Relaxed surfaces of TlAgZn2As2S6 (I222)

Miller indices refer to the conventional cell with roughly a = 10.2 Å, b = 9.6 Å, c = 11.1 Å. A slab's termination, or an adsorbate's site, needn't be the most stable one. Unless it was free, the lattice is the bulk crystal's, which may come from another functional.

A (011) slab (4 Ag, 8 As, 24 S, 4 Tl and 8 Zn atoms), relaxed in r2SCAN:
48
Lattice="8.9841 0 0 3.0419 8.4535 0 0 0 29.0547" pbc="T T F"
S 7.005 6.804 7.239
As 5.223 5.602 7.732
Tl 2.677 1.297 8.239
S 10.107 5.017 8.745
S 6.412 3.793 8.832
Zn 7.915 5.58 8.998
S 4.306 7.239 9.114
Ag 10.833 7.301 9.444
S 9.512 2.254 10.577
S 3.653 3.895 10.648
As 4.265 0.176 10.832
Zn 7.166 2.643 10.807
S 6.546 0.351 10.862
As 10.389 4.33 10.866
Zn 4.725 6.037 11.055
S 7.143 6.377 11.143
Ag 1.302 1.128 12.717
Zn 4.193 3.075 12.777
S 3.579 7.107 12.777
S 3.83 0.786 12.935
S 6.534 3.472 12.95
Tl 9.597 6.833 13.322
As 7.06 1.728 14.374
S 2.892 4.178 14.355
S 9.199 2.296 14.7
As 4.151 5.999 14.681
Tl 7.473 5.34 15.732
S 3.089 0.266 16.12
S 2.689 7.084 16.105
Zn 0.813 0.699 16.278
S 6.211 2.642 16.277
Ag 3.624 2.76 16.338
S 8.733 7.495 17.912
Zn 6.83 1.201 18
As 9.56 3.748 18.189
S 5.621 6.016 18.193
Zn 3.254 6.208 18.248
As 6.558 8.103 18.223
S 9.208 1.484 18.407
S 2.826 3.869 18.478
Ag 6.614 4.336 19.611
S 5.841 2.002 19.94
Zn 9.221 6.498 20.057
S 11.412 7.308 20.222
S 9.009 4.246 20.31
Tl 2.999 1.524 20.815
As 7.071 0.585 21.323
S 8.378 7.769 21.816

A (101) slab (4 Ag, 8 As, 24 S, 4 Tl and 8 Zn atoms), relaxed in r2SCAN with the first 16 atoms held:
48
Lattice="8.9841 0 0 -3.8583 8.1134 0 0 0 29.7098" pbc="T T F"
Zn 7.7 0.811 13.003
Zn 4.651 2.737 13.119
S 7.016 3.073 13.142
S 3.545 4.82 13.097
S 0.991 0.395 13.268
Tl 0.65 5.265 13.693
As 1.473 2.003 14.747
S 2.786 7.762 14.774
S 3.729 1.49 14.936
As 4.218 5.945 14.963
Tl -1.467 6.603 16.017
S 2.973 4.819 16.442
S 0.746 0.912 16.613
Zn 7.375 1.017 16.59
S 6.662 3.297 16.568
Zn 4.326 2.943 16.707
S 0.086 3.707 7.316
As 1.982 2.541 7.461
Tl 6.922 1.665 8.329
S 3.223 4.148 8.532
S 0.968 0.864 8.831
Zn 1.095 4.96 9.006
S 0.62 7.237 9.034
Zn -1.618 7.252 9.483
Ag 3.994 5.484 10.613
As -1.602 3.665 10.923
S 3.316 8.026 10.896
S 4.255 1.822 11.019
S -2.442 5.765 10.996
S 0.612 3.991 11.104
Ag 1.684 1.613 11.165
As 1.099 7.807 11.22
Ag 3.775 5.968 18.544
As 0.636 8.099 18.49
S -2.601 6.021 18.606
S 6.718 0.265 18.69
S 0.313 4.025 18.714
S 3.741 2.082 18.814
As 7.04 3.881 18.786
Ag 1.153 1.603 19.097
Zn 1.302 5.408 20.227
Zn -1.933 6.873 20.704
S 0.327 7.422 20.676
S 3.407 4.999 20.879
S 0.278 0.332 21.178
Tl 5.431 2.607 21.381
As 4.485 6.636 22.249
S 6.353 5.423 22.394

A (110) slab (4 Ag, 8 As, 24 S, 4 Tl and 8 Zn atoms), relaxed in r2SCAN with the first 22 atoms held:
48
Lattice="8.9841 0 0 -2.0839 8.7391 0 0 0 27.4274" pbc="T T F"
S 4.362 1.757 11.12
Tl 1.467 1.018 11.209
Tl 6.25 7.076 11.209
As 2.951 8.318 11.165
S 1.514 4.006 11.298
As -0.761 4.155 11.253
S 1.518 7.575 12.834
S 7.811 2.776 12.967
S 4.604 5.351 13.012
Zn 2.249 5.318 13.114
Ag 5.306 2.904 13.195
S 4.849 8.508 14.232
S -1.396 6.516 14.349
As 1.97 1.984 14.562
Zn -0.8 4.256 14.725
Zn 2.574 8.53 14.725
As 5.332 6.424 14.888
S 1.537 4.2 15.101
S 4.109 1.999 15.218
Ag 7.536 1.143 16.255
Zn -0.474 7.468 16.336
S 1.095 1.028 16.438
S 1.826 3.839 7.119
S 4.631 1.943 7.317
As 5.64 5.945 7.435
S -1.122 6.135 7.658
S 5.343 8.141 7.843
As 2.453 1.875 7.871
Zn -0.266 4.126 8.012
Zn 3.179 8.568 8.017
Ag 2.443 5.184 9.23
Zn 5.515 2.828 9.375
S 1.666 7.599 9.405
S 7.885 2.617 9.532
S 4.961 5.055 9.471
S 6.862 3.561 16.448
S 1.853 7.193 16.479
Tl 4.413 5.347 18.123
As -0.93 4.298 18.241
S 7.357 6.48 18.151
S 4.524 8.492 18.278
As 2.244 8.542 18.362
Tl 2.152 2.673 18.756
Zn 7.482 1.455 19.521
S 6.632 3.562 19.787
Ag -0.358 7.852 19.843
S 1.926 6.991 19.876
S 0.519 1.101 20.35

A (010) slab (6 Ag, 12 As, 36 S, 6 Tl and 12 Zn atoms), relaxed in r2SCAN with the first 30 atoms held:
72
Lattice="10.333 0 0 0 11.1348 0 0 0 28.7954" pbc="T T F"
Tl 5.167 1.708 11.998
Zn 0 2.845 11.998
Zn 2.368 5.567 11.998
Zn 7.965 5.567 11.998
Zn 0 8.29 11.998
Tl 5.167 9.427 11.998
S 8.679 1.452 12.861
S 1.654 9.683 12.861
S 6.556 4.082 13.168
S 3.777 7.053 13.168
S 1.113 4.249 13.545
S 9.22 6.886 13.545
Ag 0 0 14.086
As 2.735 2.778 14.317
As 7.598 8.357 14.317
As 7.902 2.789 14.479
As 2.431 8.346 14.479
Ag 5.167 5.567 14.709
S 6.28 1.319 15.25
S 4.053 9.816 15.25
S 1.39 1.485 15.627
S 8.943 9.649 15.627
S 3.513 4.115 15.934
S 6.82 7.02 15.934
Zn 2.799 0 16.797
Zn 7.534 0 16.797
Zn 5.167 2.722 16.797
Tl 0 3.859 16.797
Tl 0 7.276 16.797
Zn 5.167 8.412 16.797
S 7.109 4.525 7.842
S 3.224 6.604 7.842
Tl 10.329 5.567 7.92
S 8.976 1.701 8.202
S 1.361 9.431 8.195
Zn 2.571 0.064 8.48
S 3.922 1.742 8.469
S 6.414 9.391 8.466
Zn 7.772 11.065 8.493
Ag 5.167 5.566 9.022
As 7.552 3.136 9.416
As 2.782 7.995 9.414
As 2.416 3.081 9.526
As 7.915 8.048 9.524
Ag 0.009 11.131 9.711
S 9.274 4.324 10.517
S 1.058 6.811 10.516
S 3.857 4.159 10.883
S 6.474 6.974 10.884
S 1.635 1.517 10.998
S 8.698 9.616 10.992
S 6.754 4.089 17.8
S 3.607 7.023 17.811
S 8.968 1.469 17.939
S 1.402 9.649 17.944
S 4.081 1.242 18.276
S 6.22 9.932 18.29
As 7.41 2.542 19.261
Ag 5.188 5.559 19.34
As 2.936 8.544 19.303
As 2.782 2.84 19.425
As 7.554 8.322 19.407
Ag 0.009 11.11 19.461
S 1.51 7.181 20.439
S 8.741 3.853 20.541
S 4.276 3.606 20.75
S 6.157 7.447 20.746
Tl 5.331 0.411 20.843
Zn 10.288 2.399 20.788
Zn 0.009 8.666 20.771
S 1.785 1.266 20.907
S 8.568 9.884 20.927
